Relaxed point defects in Na3SmBr6 (R-3)

Each is one defect in a periodic cell, named by the atoms that it adds and removes. Nearby atoms may have rearranged, and its site needn't be the most stable one. Unless it was free, the lattice is the bulk crystal's, which may come from another functional.

Se in place of one Br atom (Br29Na15SeSm5, charge +1), loosely relaxed in r2SCAN+rVV10:
50
Lattice="0 -8.4133 -6.7218 10.9292 -6.31 0 -3.6431 -10.5166 6.7218" pbc="T T T"
Na 7.172 -12.427 -6.33
Br 4.585 -12.534 -5.125
Br 1.324 -10.192 -5.028
Br 8.732 -14.172 -4.106
Sm 3.618 -10.516 -3.375
Sm 7.234 -16.892 -3.22
Se 9.519 -12.921 -2.211
Br 6.007 -18.811 -1.685
Br 2.301 -16.916 -1.718
Br -1.011 -14.825 -1.717
Br 2.366 -12.419 -1.681
Br 5.892 -10.836 -1.707
Br -1.4 -10.738 -1.614
Br 9.848 -8.654 -1.596
Br 2.713 -8.506 -1.61
Br 6.1 -6.063 -1.551
Br 2.097 -4.413 -1.568
Br 6.145 -14.921 -1.523
Na 7.142 -8.573 -0.742
Na 7.337 -21.071 -0.508
Na 0.065 -8.56 -0.503
Na 3.542 -14.705 -0.398
Na 3.579 -18.892 -0.038
Na 0.021 -12.692 0.013
Na 7.279 -12.687 0.008
Na 3.629 -6.3 -0.023
Na 0.046 -16.872 0.348
Na 3.698 -10.493 0.454
Na 7.255 -16.857 0.565
Na 0.129 -4.047 0.666
Br -2.564 -16.734 1.51
Br 8.359 -10.234 1.546
Br 5.228 -8.145 1.543
Br 1.159 -6.544 1.493
Br 5.009 -20.841 1.575
Br 1.232 -19.15 1.635
Br 8.683 -14.614 1.588
Br -2.401 -12.863 1.623
Br 1.083 -10.471 1.605
Br 4.633 -16.771 1.686
Br 1.339 -14.669 1.663
Br 4.883 -12.807 1.664
Sm 7.269 -21.09 3.266
Sm 3.617 -14.711 3.349
Sm 0.026 -8.443 3.3
Br 2.548 -12.665 5.019
Br -1.189 -10.389 4.975
Br 5.836 -14.861 5.161
Na -0.039 -12.662 6.253
Na -3.55 -10.503 6.532

Se in place of one Br atom (Br29Na15SeSm5, charge +3), relaxed in r2SCAN+rVV10:
50
Lattice="0 -8.4133 -6.7218 10.9292 -6.31 0 -3.6431 -10.5166 6.7218" pbc="T T T"
Na 7.117 -12.657 -6.416
Br 4.515 -12.505 -5.174
Br 1.299 -10.106 -5.017
Br 8.659 -14.553 -4.567
Br 8.523 -10.752 -4.544
Sm 3.554 -10.487 -3.441
Sm 7.354 -16.956 -3.313
Se 7.501 -12.696 -3.1
Br 6.298 -14.609 -1.752
Br 2.352 -16.884 -1.702
Br -0.955 -14.77 -1.722
Br 2.485 -12.401 -1.661
Br 6.117 -10.939 -1.738
Br -1.358 -10.604 -1.593
Br 9.961 -8.711 -1.577
Br 6.08 -6.198 -1.627
Br 2.302 -4.46 -1.581
Br 6.042 -18.658 -1.541
Br 2.822 -8.553 -1.527
Na 7.392 -21.102 -0.723
Na 7.297 -8.526 -0.634
Na 3.5 -14.684 -0.355
Na 0.199 -8.609 -0.353
Na 3.556 -18.849 -0.052
Na 0.112 -12.663 -0.102
Na 3.757 -6.388 0.067
Na 0.002 -16.884 0.437
Na 7.349 -16.729 0.55
Na 7.226 -12.494 0.577
Na 3.479 -10.493 0.619
Na 0.396 -4.098 0.694
Br -2.401 -12.798 1.44
Br 8.782 -14.538 1.533
Br 5.255 -8.377 1.528
Br 1.302 -6.617 1.523
Br -2.674 -16.731 1.618
Br 4.706 -16.685 1.571
Br 8.606 -10.249 1.575
Br 1.329 -19.129 1.713
Br 1.271 -14.649 1.688
Br 4.741 -12.767 1.697
Br 0.935 -10.585 1.726
Sm -3.309 -14.573 3.258
Sm 3.555 -14.762 3.359
Sm 0.073 -8.427 3.361
Br 5.815 -14.854 5.137
Br 2.66 -12.695 5.116
Br -1.199 -10.326 5.059
Na 0.059 -12.589 6.209
Na 7.325 -16.791 6.499

Se in place of one Br atom (Br29Na15SeSm5, atomic moments summing to 0.6 μB), relaxed in r2SCAN+rVV10:
50
Lattice="0 -8.4133 -6.7218 10.9292 -6.31 0 -3.6431 -10.5166 6.7218" pbc="T T T"
Na 7.258 -12.635 -6.328
Br 8.523 -14.903 -5.075
Br 4.65 -12.556 -5.112
Br 1.401 -10.312 -5.063
Sm 7.259 -16.809 -3.379
Sm 3.689 -10.517 -3.374
Br 6.022 -18.723 -1.669
Br 2.28 -16.915 -1.698
Br -1.029 -14.8 -1.698
Br 6.285 -14.775 -1.651
Se 9.779 -12.515 -1.67
Br 2.423 -12.43 -1.681
Br -1.399 -10.715 -1.682
Br 5.95 -10.658 -1.657
Br 9.899 -8.427 -1.668
Br 6.047 -6.116 -1.666
Br 2.639 -8.528 -1.648
Br 2.181 -4.345 -1.588
Na 7.301 -21.007 -0.467
Na 3.66 -14.719 -0.453
Na -0.007 -8.562 -0.484
Na 7.299 -8.417 -0.462
Na 7.299 -25.182 -0.016
Na 3.63 -18.941 -0.036
Na 0.007 -12.643 -0.016
Na 7.369 -12.627 0.035
Na 3.614 -6.338 -0.01
Na 0.01 -16.827 0.38
Na 7.267 -16.846 0.404
Na 3.655 -10.542 0.402
Na -0.028 -4.029 0.479
Br 1.087 -6.506 1.498
Br 4.973 -20.958 1.65
Br 1.245 -19.125 1.612
Br 4.666 -16.753 1.615
Br -2.582 -16.673 1.567
Br 1.377 -14.622 1.61
Br -2.407 -12.793 1.6
Br 4.884 -12.83 1.622
Br 1.057 -10.455 1.622
Br 8.309 -10.417 1.643
Br 5.007 -8.308 1.614
Br 8.614 -14.692 1.666
Sm 7.263 -21.008 3.337
Sm 3.641 -14.727 3.337
Sm -0.005 -8.42 3.317
Br 2.574 -12.715 5.048
Br 5.9 -14.807 5.067
Br -1.214 -10.326 5.056
Na -0.021 -12.628 6.278

Se in place of one Br atom (Br29Na15SeSm5, charge +2, atomic moments summing to 0.7 μB), loosely relaxed in r2SCAN+rVV10:
50
Lattice="0 -8.4133 -6.7218 10.9292 -6.31 0 -3.6431 -10.5166 6.7218" pbc="T T T"
Na 7.162 -12.567 -6.519
Br 4.657 -12.461 -5.221
Br 1.427 -10.441 -5.15
Br 8.564 -14.669 -4.993
Na 0.116 -12.627 -3.712
Sm 7.275 -16.882 -3.352
Sm 3.716 -10.455 -3.412
Se 9.619 -13.317 -2.996
Br 9.834 -8.271 -1.887
Br -1.005 -14.743 -1.774
Br 6.041 -18.696 -1.679
Br 2.324 -16.804 -1.651
Br 6.536 -14.72 -1.659
Br 2.395 -12.386 -1.731
Br -1.276 -10.8 -1.735
Br 6.009 -10.788 -1.726
Br 2.702 -8.459 -1.65
Br 6.026 -6.063 -1.713
Br -0.233 -5.647 -1.095
Na 7.246 -8.454 -0.735
Na 7.3 -21.027 -0.627
Na 3.807 -14.628 -0.515
Na 0.122 -8.623 -0.478
Na 3.569 -18.794 -0.129
Na 3.694 -6.317 0.03
Na 0.05 -12.679 0.118
Na 7.404 -12.506 0.209
Na 0.052 -16.777 0.388
Na 3.723 -10.49 0.389
Na 7.351 -16.832 0.492
Br 4.762 -20.867 1.411
Br 4.734 -16.691 1.544
Br 8.853 -14.594 1.484
Br 8.577 -10.154 1.485
Br 5.198 -8.261 1.496
Br 1.432 -14.628 1.597
Br -2.452 -12.955 1.596
Br 4.932 -12.766 1.602
Br 1.139 -10.476 1.627
Br 1.273 -19.018 1.666
Br -2.596 -16.707 1.779
Br 1.447 -6.485 1.81
Sm 6.838 -20.916 3.174
Sm 3.702 -14.705 3.285
Sm 0.113 -8.455 3.324
Br 2.602 -12.63 4.921
Br 5.909 -14.856 5.085
Br -1.198 -10.245 5.097
Na 0.141 -12.424 6.321
Na -3.575 -10.546 6.668
